Relaxed point defects in GeSi4H2 (P-3m1)

Each is one defect in a periodic cell, named by the atoms that it adds and removes. Nearby atoms may have rearranged, and its site needn't be the most stable one. Unless it was free, the lattice is the bulk crystal's, which may come from another functional.

H in place of one Si atom (Ge14H29Si55, charge +1), loosely relaxed in r2SCAN+rVV10:
98
Lattice="7.7491 6.7109 0 9.6864 -3.3555 0 3.8746 0 -19.3007" pbc="T T T"
Ge 9.698 -1.113 -18.797
Ge 13.554 -1.078 -18.804
Ge 7.773 2.274 -18.78
Ge 11.616 2.265 -18.807
Ge 15.487 2.258 -18.815
Ge 19.376 2.259 -18.798
Ge 13.573 5.598 -18.774
Si 9.731 -1.138 -16.397
Si 13.546 -1.014 -16.423
Si 15.478 2.223 -16.419
Si 7.89 2.317 -16.44
Si 11.564 2.291 -16.421
Si 19.38 2.255 -16.414
Si 13.619 5.501 -16.382
H 14.932 -1.451 -15.999
H 5.984 0.172 -15.844
Si 13.488 1.188 -15.65
Si 11.68 -2.234 -15.633
Si 9.662 1.08 -15.612
Si 17.403 1.124 -15.628
Si 15.564 4.422 -15.638
Si 11.599 4.496 -15.631
H 13.493 1.175 -14.16
H 11.662 -2.232 -14.144
H 9.699 1.115 -14.125
H 17.432 1.139 -14.14
H 15.564 4.41 -14.147
H 11.589 4.471 -14.142
H 5.808 -1.071 -13.096
H 9.662 -1.13 -13.077
H 13.612 -1.143 -13.089
H 7.663 2.193 -13.094
H 11.611 2.225 -13.09
H 15.486 2.204 -13.075
H 9.669 5.606 -13.083
Si 5.803 -1.11 -11.598
Si 9.675 -1.124 -11.582
Si 13.566 -1.126 -11.59
Si 7.722 2.225 -11.595
Si 11.613 2.233 -11.596
Si 15.488 2.228 -11.58
Si 9.674 5.591 -11.588
Si 11.618 -0.016 -10.859
Si 9.666 3.337 -10.869
Si 13.545 3.346 -10.861
Si 3.86 -0.017 -10.842
Si 7.736 -0.016 -10.835
Si 15.485 -0.015 -10.823
Si 17.422 3.34 -10.841
Si 3.869 -0.003 -8.493
Si 7.743 -0.005 -8.486
Si 11.623 -0.005 -8.507
Si 5.806 3.35 -8.476
Si 9.675 3.347 -8.517
Si 13.553 3.356 -8.508
Si 17.426 3.351 -8.492
Si 11.614 -2.25 -7.755
Si 9.682 1.105 -7.761
Si 13.549 1.11 -7.756
Si 7.746 4.459 -7.751
Si 11.608 4.456 -7.767
Si 15.486 4.456 -7.751
Si 5.802 1.1 -7.742
H 11.619 -2.238 -6.259
H 9.695 1.125 -6.265
H 13.54 1.126 -6.26
H 11.603 4.447 -6.271
H 7.772 4.462 -6.255
H 15.483 4.45 -6.255
H 5.798 1.099 -6.247
H 11.627 2.262 -5.054
H 5.788 -1.099 -5.049
H 9.717 -1.126 -5.041
H 3.848 2.235 -5.034
H 15.487 2.236 -5.041
H 7.7 2.269 -5.043
H 9.684 5.633 -5.035
Si 5.793 -1.11 -3.557
Si 7.724 2.252 -3.551
Si 11.61 2.25 -3.562
Si 9.678 -1.109 -3.549
Si 3.855 2.243 -3.541
Si 15.485 2.244 -3.549
Si 9.676 5.605 -3.544
Si 7.736 -2.216 -2.827
Si 1.925 1.135 -2.786
Si 5.793 1.13 -2.812
Si 9.671 1.145 -2.838
Si 13.54 1.137 -2.818
Si 7.738 4.495 -2.812
Si 11.615 4.49 -2.815
Ge 7.756 -2.218 -0.425
Ge 1.929 1.133 -0.378
Ge 5.818 1.125 -0.409
Ge 9.674 1.147 -0.436
Ge 13.557 1.158 -0.416
Ge 7.749 4.508 -0.411
Ge 11.626 4.502 -0.415

H in place of one Si atom (Ge14H29Si55, charge -1), loosely relaxed in r2SCAN+rVV10:
98
Lattice="7.7491 6.7109 0 9.6864 -3.3555 0 3.8746 0 -19.3007" pbc="T T T"
Ge 9.644 -1.145 -18.779
Ge 13.509 -1.137 -18.784
Ge 11.596 2.223 -18.775
Ge 15.471 2.215 -18.771
Ge 19.349 2.222 -18.787
Ge 7.712 2.211 -18.742
Ge 13.527 5.561 -18.624
Si 9.588 -1.172 -16.376
Si 13.414 -1.1 -16.391
Si 11.625 2.235 -16.371
Si 15.507 2.193 -16.364
Si 19.393 2.222 -16.384
Si 7.848 2.26 -16.334
Si 13.543 5.762 -16.193
H 4.873 1.408 -15.909
H 6.68 1.531 -15.758
Si 11.531 -2.248 -15.668
Si 15.394 4.441 -15.651
Si 9.729 1.071 -15.644
Si 13.554 1.117 -15.649
Si 17.474 1.134 -15.636
Si 11.661 4.487 -15.65
H 11.554 -2.253 -14.171
H 13.534 1.096 -14.153
H 11.516 4.417 -14.158
H 15.533 4.385 -14.158
H 9.732 1.069 -14.147
H 17.478 1.151 -14.14
H 5.814 -1.034 -13.154
H 11.651 2.227 -13.154
H 13.63 -1.159 -13.141
H 9.656 -1.133 -13.133
H 7.681 2.193 -13.146
H 15.504 2.201 -13.132
H 9.703 5.639 -13.135
Si 5.819 -1.099 -11.658
Si 7.741 2.23 -11.654
Si 11.637 2.238 -11.666
Si 9.686 -1.119 -11.644
Si 13.585 -1.127 -11.649
Si 15.508 2.231 -11.643
Si 9.698 5.609 -11.647
Si 3.883 -0.009 -10.879
Si 7.753 -0.009 -10.883
Si 11.635 -0.014 -10.927
Si 15.505 -0.011 -10.878
Si 9.689 3.348 -10.943
Si 17.44 3.345 -10.895
Si 13.569 3.355 -10.925
Si 11.642 0.002 -8.574
Si 9.7 3.356 -8.591
Si 13.576 3.365 -8.571
Si 3.89 0.003 -8.532
Si 7.764 0.002 -8.536
Si 5.829 3.358 -8.53
Si 17.449 3.359 -8.548
Si 11.633 -2.239 -7.803
Si 5.825 1.109 -7.781
Si 9.706 1.116 -7.817
Si 13.568 1.117 -7.812
Si 7.774 4.465 -7.805
Si 11.63 4.457 -7.814
Si 15.507 4.462 -7.797
H 11.626 -2.215 -6.311
H 5.833 1.106 -6.289
H 9.728 1.146 -6.324
H 13.55 1.136 -6.32
H 11.616 4.43 -6.321
H 7.813 4.463 -6.313
H 15.501 4.453 -6.304
H 5.737 -1.108 -4.999
H 9.712 -1.15 -4.994
H 3.814 2.206 -4.986
H 15.488 2.208 -5.001
H 7.707 2.257 -5.001
H 11.619 2.266 -5.002
H 9.67 5.615 -4.997
Si 5.771 -1.122 -3.502
Si 9.671 -1.13 -3.498
Si 3.836 2.225 -3.49
Si 7.721 2.24 -3.504
Si 11.6 2.243 -3.505
Si 15.476 2.226 -3.504
Si 9.661 5.597 -3.501
Si 7.719 -2.231 -2.785
Si 5.786 1.128 -2.76
Si 9.665 1.126 -2.778
Si 13.535 1.121 -2.766
Si 1.912 1.118 -2.712
Si 7.735 4.486 -2.75
Si 11.588 4.484 -2.742
Ge 7.706 -2.241 -0.381
Ge 5.78 1.113 -0.351
Ge 9.656 1.112 -0.37
Ge 13.534 1.105 -0.357
Ge 1.899 1.077 -0.299
Ge 7.746 4.484 -0.342
Ge 11.564 4.476 -0.335

H in place of one Si atom (Ge14H29Si55, charge -3), loosely relaxed in r2SCAN+rVV10:
98
Lattice="7.7491 6.7109 0 9.6864 -3.3555 0 3.8746 0 -19.3007" pbc="T T T"
Ge 9.7 -1.125 -18.85
Ge 15.491 2.229 -18.858
Ge 13.595 -1.129 -18.791
Ge 7.721 2.214 -18.799
Ge 11.624 2.236 -18.845
Ge 19.385 2.218 -18.841
Ge 13.584 5.593 -18.783
Si 13.832 -1.175 -16.392
Si 9.716 -1.145 -16.439
Si 5.906 -0.879 -16.386
Si 7.465 2.075 -16.414
Si 15.507 2.203 -16.447
Si 19.394 2.234 -16.434
Si 11.576 2.266 -16.447
Si 11.75 -2.191 -15.783
Si 17.443 1.012 -15.798
Si 9.571 1.141 -15.797
Si 13.52 1.085 -15.798
Si 11.729 4.538 -15.793
Si 15.469 4.461 -15.79
H 5.594 1.173 -14.38
H 11.683 -2.223 -14.284
H 9.626 1.12 -14.297
H 13.526 1.125 -14.298
H 17.422 1.071 -14.298
H 15.509 4.44 -14.289
H 11.671 4.489 -14.294
H 5.707 1.09 -13.634
H 9.7 -1.121 -13.071
H 13.458 -1.068 -13.061
H 7.77 2.244 -13.076
H 11.596 2.215 -13.059
H 15.474 2.239 -13.078
H 13.56 5.514 -13.076
H 9.652 5.559 -13.081
Si 5.803 -1.136 -11.586
Si 9.682 -1.115 -11.579
Si 13.527 -1.102 -11.574
Si 7.747 2.242 -11.585
Si 11.609 2.234 -11.567
Si 15.488 2.239 -11.586
Si 9.673 5.587 -11.589
Si 3.868 -0.005 -10.876
Si 7.743 -0.008 -10.865
Si 15.49 -0.006 -10.868
Si 17.432 3.352 -10.854
Si 11.609 -0.001 -10.81
Si 13.556 3.341 -10.838
Si 9.683 3.352 -10.834
Si 3.875 0.005 -8.531
Si 7.746 0.004 -8.521
Si 11.615 0.008 -8.47
Si 5.809 3.358 -8.525
Si 9.685 3.365 -8.492
Si 13.561 3.356 -8.498
Si 17.436 3.358 -8.51
Si 11.634 -2.246 -7.777
Si 5.816 1.116 -7.797
Si 9.678 1.122 -7.765
Si 13.573 1.115 -7.77
Si 7.746 4.472 -7.78
Si 11.633 4.48 -7.779
Si 15.507 4.474 -7.785
H 11.658 -2.26 -6.282
H 7.771 -2.22 -6.291
H 5.823 1.125 -6.302
H 9.658 1.134 -6.271
H 13.611 1.123 -6.276
H 7.736 4.482 -6.286
H 11.654 4.516 -6.285
H 5.847 -1.102 -5.089
H 9.646 -1.096 -5.119
H 7.737 2.247 -5.081
H 11.639 2.229 -5.1
H 15.52 2.245 -5.081
H 3.933 2.263 -5.112
H 9.685 5.536 -5.12
Si 5.826 -1.115 -3.594
Si 9.683 -1.114 -3.624
Si 3.889 2.243 -3.618
Si 7.751 2.24 -3.586
Si 11.632 2.237 -3.605
Si 15.508 2.238 -3.586
Si 9.693 5.581 -3.625
Si 1.943 1.127 -2.9
Si 9.697 1.13 -2.856
Si 11.639 4.483 -2.861
Si 7.761 -2.226 -2.838
Si 5.817 1.13 -2.84
Si 13.568 1.13 -2.845
Si 7.763 4.487 -2.839
Ge 1.943 1.107 -0.489
Ge 11.622 4.491 -0.45
Ge 7.786 -2.228 -0.428
Ge 5.801 1.14 -0.432
Ge 9.683 1.103 -0.449
Ge 13.57 1.102 -0.434
Ge 7.788 4.49 -0.434

H in place of one Si atom (Ge14H29Si55, charge -2, atomic moments summing to 0.3 μB), loosely relaxed in r2SCAN+rVV10:
98
Lattice="7.7491 6.7109 0 9.6864 -3.3555 0 3.8746 0 -19.3007" pbc="T T T"
Ge 15.491 2.24 -18.856
Ge 9.708 -1.129 -18.841
Ge 13.605 -1.119 -18.816
Ge 7.701 2.202 -18.82
Ge 11.62 2.239 -18.846
Ge 19.386 2.218 -18.844
Ge 13.598 5.591 -18.804
Si 9.766 -1.135 -16.433
Si 13.871 -1.127 -16.422
Si 5.963 -0.878 -16.411
Si 7.385 2.045 -16.441
Si 15.498 2.217 -16.449
Si 19.397 2.218 -16.438
Si 11.547 2.293 -16.449
Si 11.8 -2.21 -15.778
Si 17.409 0.99 -15.797
Si 9.523 1.143 -15.792
Si 13.499 1.115 -15.797
Si 15.52 4.465 -15.783
Si 11.749 4.565 -15.788
H 5.601 1.157 -14.361
H 11.736 -2.233 -14.28
H 17.402 1.043 -14.298
H 9.575 1.131 -14.292
H 13.507 1.135 -14.296
H 15.535 4.446 -14.282
H 11.694 4.513 -14.289
H 5.714 1.074 -13.616
H 9.718 -1.115 -13.082
H 13.468 -1.053 -13.067
H 7.768 2.249 -13.077
H 11.591 2.217 -13.068
H 15.476 2.239 -13.09
H 13.576 5.512 -13.085
H 9.652 5.556 -13.093
Si 5.808 -1.136 -11.597
Si 9.688 -1.114 -11.591
Si 13.53 -1.097 -11.581
Si 7.748 2.243 -11.587
Si 11.608 2.235 -11.577
Si 15.489 2.241 -11.599
Si 9.674 5.588 -11.603
Si 3.866 -0.006 -10.88
Si 7.744 -0.011 -10.863
Si 15.488 -0.004 -10.862
Si 17.429 3.35 -10.856
Si 11.606 0 -10.807
Si 13.552 3.339 -10.84
Si 9.679 3.352 -10.832
Si 3.875 0.005 -8.53
Si 7.75 0.003 -8.516
Si 11.617 0.008 -8.464
Si 5.81 3.359 -8.516
Si 9.685 3.365 -8.486
Si 13.561 3.355 -8.497
Si 17.436 3.358 -8.508
Si 11.629 -2.249 -7.762
Si 5.812 1.112 -7.783
Si 13.568 1.113 -7.753
Si 7.743 4.471 -7.764
Si 11.63 4.478 -7.764
Si 15.502 4.47 -7.771
Si 9.675 1.119 -7.748
H 11.65 -2.267 -6.268
H 7.764 -2.229 -6.278
H 5.814 1.116 -6.29
H 9.652 1.134 -6.256
H 13.602 1.122 -6.261
H 7.73 4.482 -6.271
H 11.651 4.511 -6.272
H 5.853 -1.102 -5.084
H 9.634 -1.094 -5.123
H 7.725 2.241 -5.078
H 11.641 2.226 -5.099
H 15.51 2.244 -5.074
H 3.937 2.264 -5.114
H 9.686 5.525 -5.125
Si 5.827 -1.116 -3.589
Si 9.678 -1.113 -3.628
Si 3.889 2.24 -3.619
Si 7.744 2.239 -3.583
Si 11.632 2.235 -3.603
Si 15.504 2.237 -3.579
Si 9.694 5.575 -3.63
Si 1.939 1.123 -2.925
Si 9.693 1.131 -2.861
Si 11.641 4.483 -2.866
Si 7.763 -2.226 -2.836
Si 5.812 1.127 -2.835
Si 13.565 1.124 -2.843
Si 7.761 4.486 -2.844
Ge 1.933 1.098 -0.521
Ge 9.686 1.116 -0.455
Ge 11.636 4.492 -0.46
Ge 7.789 -2.228 -0.425
Ge 5.799 1.133 -0.425
Ge 13.562 1.102 -0.43
Ge 7.79 4.491 -0.438
